Relaxed surfaces of Fe5B2P (I4/mcm)

Miller indices refer to the conventional cell with roughly a = 5.5 Å, c = 10.3 Å. A slab's termination, or an adsorbate's site, needn't be the most stable one. Unless it was free, the lattice is the bulk crystal's, which may come from another functional.

A (001) slab (8 B, 20 Fe and 4 P atoms, net moment 45.4 μB), relaxed in r2SCAN:
32
Lattice="5.4909 0 0 0 5.4909 0 0 0 24.4193" pbc="T T F"
P 0 0 7.142
Fe 3.733 0.967 8.282
Fe 0.967 1.758 8.282
Fe 4.524 3.733 8.282
Fe 1.758 4.524 8.282
B 2.109 0.642 9.609
B 4.849 2.109 9.609
Fe 2.745 2.745 9.637
B 0.642 3.382 9.609
B 3.382 4.849 9.609
Fe 0 0 9.675
Fe 3.658 0.926 11.094
Fe 0.926 1.833 11.094
Fe 4.565 3.658 11.094
Fe 1.833 4.565 11.094
P 0 0 12.195
P 2.745 2.745 12.224
Fe 1.82 0.913 13.325
Fe 4.578 1.82 13.325
Fe 0.913 3.671 13.325
Fe 3.671 4.578 13.325
Fe 2.745 2.745 14.744
Fe 0 0 14.782
B 3.387 0.636 14.81
B 0.636 2.104 14.81
B 4.855 3.387 14.81
B 2.104 4.855 14.81
Fe 1.778 0.988 16.137
Fe 4.503 1.778 16.137
Fe 0.988 3.713 16.137
Fe 3.713 4.503 16.137
P 2.745 2.745 17.278

A (001) slab (8 B, 20 Fe and 4 P atoms, net moment 45.6 μB), relaxed in r2SCAN with the first 16 atoms held:
32
Lattice="5.4909 0 0 0 5.4909 0 0 0 23.2768" pbc="T T F"
Fe 0 0 9.64
B 3.384 0.638 9.64
B 0.638 2.107 9.64
Fe 2.745 2.745 9.64
B 4.852 3.384 9.64
B 2.107 4.852 9.64
Fe 1.81 0.936 11.067
Fe 4.555 1.81 11.067
Fe 0.936 3.681 11.067
Fe 3.681 4.555 11.067
P 0 0 12.21
P 2.745 2.745 12.21
Fe 3.681 0.936 13.352
Fe 0.936 1.81 13.352
Fe 4.555 3.681 13.352
Fe 1.81 4.555 13.352
P 0 0 7.135
P 2.745 2.745 7.135
Fe 1.75 0.996 8.254
Fe 4.495 1.75 8.254
Fe 0.996 3.741 8.254
Fe 3.741 4.495 8.254
Fe 0 0 14.804
B 2.106 0.64 14.817
B 4.851 2.106 14.817
Fe 2.745 2.745 14.804
B 0.64 3.385 14.817
B 3.385 4.851 14.817
Fe 3.714 0.969 16.153
Fe 0.969 1.776 16.153
Fe 4.522 3.714 16.153
Fe 1.776 4.522 16.153

A (102) slab (24 B, 60 Fe and 12 P atoms, net moment 142.3 μB), relaxed in r2SCAN:
96
Lattice="5.4909 0 0 0 15.042 0 0 0 24.3934" pbc="T T F"
B 4.744 2.45 7.135
B 0.746 9.971 7.135
Fe 4.452 0.344 7.214
Fe 1.039 7.865 7.214
P 0.051 5.807 7.322
P 5.44 13.328 7.322
Fe 3.792 4.293 7.396
Fe 1.699 11.814 7.396
Fe 2.703 2.068 7.523
Fe 2.787 9.589 7.523
B 0.62 1.569 7.679
Fe 3.76 7.282 7.733
B 4.871 9.09 7.679
Fe 1.731 14.803 7.733
Fe 0.767 3.668 8.029
Fe 4.724 11.189 8.029
B 3.322 0.47 8.93
Fe 1.823 5.862 8.905
B 2.169 7.991 8.93
Fe 3.668 13.383 8.905
Fe 4.533 2.291 9.259
P 2.69 3.752 9.348
Fe 0.958 9.812 9.259
P 2.801 11.273 9.348
Fe 5.475 0.004 9.362
Fe 0.015 7.525 9.362
Fe 4.572 5.209 9.537
Fe 0.919 12.73 9.537
Fe 1.778 1.67 9.785
B 3.402 7.047 9.823
Fe 3.713 9.191 9.785
B 2.089 14.568 9.823
B 0.647 5.981 10.798
B 4.844 13.502 10.798
Fe 0.915 3.845 10.876
Fe 4.576 11.366 10.876
Fe 3.665 0.283 11.047
Fe 1.826 7.804 11.047
Fe 2.738 5.492 11.222
Fe 2.753 13.013 11.222
P 5.488 1.734 11.292
P 0.003 9.255 11.292
Fe 3.672 3.213 11.462
Fe 1.819 10.734 11.462
Fe 4.556 7.162 11.645
Fe 0.935 14.683 11.645
B 4.844 5.048 11.686
B 0.647 12.569 11.686
Fe 1.811 1.867 12.749
B 2.099 3.981 12.707
Fe 3.68 9.388 12.749
B 3.392 11.502 12.707
Fe 0.926 5.816 12.931
Fe 4.565 13.337 12.931
P 2.742 7.295 13.101
P 2.749 14.816 13.101
Fe 5.483 3.537 13.172
Fe 0.008 11.058 13.172
Fe 4.572 1.225 13.346
Fe 0.919 8.746 13.346
Fe 3.66 5.184 13.517
Fe 1.831 12.705 13.517
B 3.392 3.048 13.595
B 2.099 10.569 13.595
B 0.656 1.982 14.57
Fe 4.524 7.359 14.608
B 4.835 9.503 14.57
Fe 0.967 14.88 14.608
Fe 1.826 3.82 14.856
Fe 3.665 11.341 14.856
Fe 2.761 1.504 15.031
P 5.435 5.277 15.045
Fe 2.73 9.025 15.031
P 0.056 12.798 15.045
Fe 1.787 6.738 15.134
Fe 3.703 14.259 15.134
B 4.914 1.038 15.464
Fe 4.568 3.167 15.488
B 0.576 8.559 15.464
Fe 0.923 10.688 15.488
Fe 3.513 5.36 16.364
Fe 1.978 12.882 16.364
Fe 1.015 1.747 16.661
B 3.365 7.46 16.715
Fe 4.476 9.268 16.661
B 2.126 14.981 16.715
Fe 5.449 6.961 16.871
Fe 0.042 14.482 16.871
Fe 1.046 4.736 16.997
Fe 4.445 12.257 16.997
P 2.796 3.222 17.071
P 2.695 10.743 17.071
Fe 3.784 1.164 17.18
Fe 1.707 8.685 17.18
B 1.999 6.578 17.258
B 3.492 14.099 17.258

A (213) slab (24 B, 60 Fe and 12 P atoms, net moment 140.3 μB), relaxed in r2SCAN with the first 35 atoms held:
96
Lattice="6.4413 0 0 2.3403 12.0529 0 0 0 25.6245" pbc="T T F"
P 2.05 7.106 10.563
Fe 4.132 10.483 10.571
Fe 4.101 2.956 11.062
Fe 6.41 7.482 11.553
P 8.492 10.858 11.561
B 4.727 8.797 11.758
B 5.271 11.862 11.828
Fe 4.868 0.732 11.871
Fe 1.792 3.376 11.886
Fe 5.612 4.738 11.916
Fe 4.101 6.708 12.06
Fe 0.994 0.631 12.249
Fe 2.59 8.679 12.204
Fe 6.41 10.04 12.234
B 2.931 1.554 12.292
B 3.475 4.619 12.362
P 6.151 2.558 12.559
Fe 1.792 5.934 12.567
Fe 4.101 10.46 13.058
Fe 4.07 2.934 13.549
P 6.151 6.31 13.557
B 2.387 4.249 13.754
B 2.931 7.313 13.824
Fe 3.272 0.189 13.912
Fe 4.868 8.236 13.867
Fe 8.233 10.88 13.882
Fe 1.761 2.16 14.056
Fe 6.691 4.13 14.2
Fe 4.07 5.492 14.23
Fe 7.435 8.136 14.245
B 2.931 9.059 14.288
B 1.135 0.071 14.358
Fe 5.893 1.386 14.563
P 6.151 10.062 14.555
Fe 1.761 5.912 15.054
Fe 2.372 12.05 7.181
P 4.448 7.911 7.496
Fe 2.426 4.692 7.774
B 7.087 5.8 7.834
B 7.633 8.91 7.936
Fe 4.186 0.372 8.024
Fe 1.524 1.808 8.038
Fe 6.484 3.796 8.046
Fe 3.094 9.715 8.114
B 7.588 10.602 8.089
B 5.809 1.741 8.195
Fe 4.849 5.738 8.188
Fe 2.312 7.127 8.203
P 4.409 11.624 8.222
Fe 5.688 9.718 8.336
Fe 4.14 3.026 8.589
Fe 6.425 7.489 8.898
Fe 0.053 0.016 9.563
P 2.039 3.36 9.58
B 4.758 1.324 9.742
B 5.265 4.374 9.789
Fe 7.193 5.293 9.94
Fe 4.129 7.917 9.881
Fe 7.94 9.263 9.979
Fe 6.494 11.251 10.082
Fe 2.571 1.127 10.179
Fe 6.402 2.553 10.225
Fe 3.335 5.197 10.245
B 5.27 6.126 10.286
B 5.817 9.144 10.358
P 3.82 1.765 15.529
Fe 4.091 10.409 15.578
B 0.588 2.742 15.829
B 2.4 11.772 15.758
Fe 2.526 3.671 15.87
Fe 5.903 6.302 15.869
Fe 3.296 7.725 15.931
Fe 8.166 9.651 16.05
Fe 6.708 11.659 16.116
Fe 1.737 0.97 16.229
Fe 5.108 3.574 16.176
B 7.033 4.495 16.323
B 7.522 7.549 16.363
P 3.828 5.51 16.542
Fe 5.83 8.891 16.831
Fe 5.861 1.387 17.224
Fe 1.713 5.842 17.523
B 6.484 7.097 17.832
P 3.737 9.312 17.822
Fe 2.501 11.22 17.762
Fe 3.535 1.726 17.919
Fe 1.008 3.134 17.928
B 7.037 10.322 17.899
Fe 5.087 11.215 17.946
Fe 5.809 5.087 18.063
Fe 4.335 7.109 18.072
Fe 8.058 8.487 18.103
B 7.001 11.986 18.182
B 5.207 3.079 18.278
Fe 3.424 4.175 18.328
P 1.396 0.957 18.616

A (112) slab (16 B, 40 Fe and 8 P atoms, net moment 94.2 μB), relaxed in r2SCAN with the first 25 atoms held:
64
Lattice="6.4413 0 0 0 7.7653 0 0 0 26.1646" pbc="T T F"
Fe 5.893 0.618 10.857
Fe 5.893 3.265 10.857
B 1.135 1.941 10.997
Fe 2.527 5.824 11.521
P 3.811 0 11.717
P 3.811 3.883 11.717
B 0.59 4.921 11.717
B 0.59 6.727 11.717
Fe 5.095 5.824 11.913
B 0.046 1.941 12.437
Fe 1.729 0.618 12.577
Fe 1.729 3.265 12.577
Fe 4.35 1.941 12.899
Fe 5.862 0 13.266
Fe 5.862 3.883 13.266
Fe 0.931 5.824 13.633
Fe 3.553 4.5 13.955
Fe 3.553 7.148 13.955
B 5.236 5.824 14.095
Fe 0.187 1.941 14.619
P 1.471 0 14.815
B 4.691 1.038 14.815
B 4.691 2.844 14.815
P 1.471 3.883 14.815
Fe 2.755 1.941 15.011
Fe 4.12 0.019 7.167
Fe 4.12 3.864 7.167
Fe 5.595 5.824 7.61
B 3.459 5.824 7.718
Fe 1.815 4.486 7.891
Fe 1.815 7.162 7.891
P 6.161 0.134 8.327
P 6.161 3.748 8.327
B 2.895 1.07 8.521
B 2.895 2.813 8.521
Fe 4.813 1.941 8.63
Fe 1.019 1.941 8.864
B 2.435 5.824 9.346
Fe 4.133 4.521 9.487
Fe 4.133 7.127 9.487
Fe 0.199 5.824 9.783
Fe 1.789 3.893 10.194
Fe 1.789 7.755 10.194
Fe 3.269 1.941 10.558
B 4.167 5.824 15.548
Fe 5.841 4.475 15.702
Fe 5.841 7.173 15.702
Fe 2.015 5.824 15.941
Fe 3.495 0.014 16.362
Fe 3.495 3.869 16.362
Fe 5.091 1.941 16.746
B 2.825 1.941 17.148
Fe 1.175 0.524 17.242
Fe 1.175 3.359 17.242
Fe 4.235 5.824 17.668
Fe 0.428 5.824 17.792
B 2.359 4.973 17.975
B 2.359 6.675 17.975
P 5.527 4.001 18.127
P 5.527 7.647 18.127
B 1.838 1.941 18.638
Fe 3.414 0.596 18.665
Fe 3.414 3.286 18.665
Fe 6.158 1.941 18.899
